Relaxed structures: P-6m2 NbN(10-10) on P-6m2 TaN(10-10)

1 cell of NbN(10-10) on 1 of TaN(10-10), with [0001] along [0001]; the film is strained by +0.3% and −0.6% in the plane and +0.2% along its normal. The learned potential PET-MAD placed the film on the substrate, for up to three pairs of terminations. DFT then relaxed up to 6 Å on each side of the interface, with the rest of the substrate held and the rest of the film rigid, and the same atoms of each slab alone.

The strained slab of P-6m2 NbN(10-10) alone (5 N and 5 Nb atoms), relaxed in r2SCAN+rVV10:
10
Lattice="2.8808 0 0 0 2.9305 0 0 0 24" pbc="T T F"
N 2.878 0.002 6.559
Nb 1.438 1.467 7.167
N 2.879 1.469 8.93
Nb 1.439 0.003 9.779
N 2.879 0.005 11.496
Nb 1.439 1.471 12.349
N 2.876 1.469 14.053
Nb 1.438 0.004 14.916
N 2.877 0.001 16.599
Nb 1.438 1.469 17.448
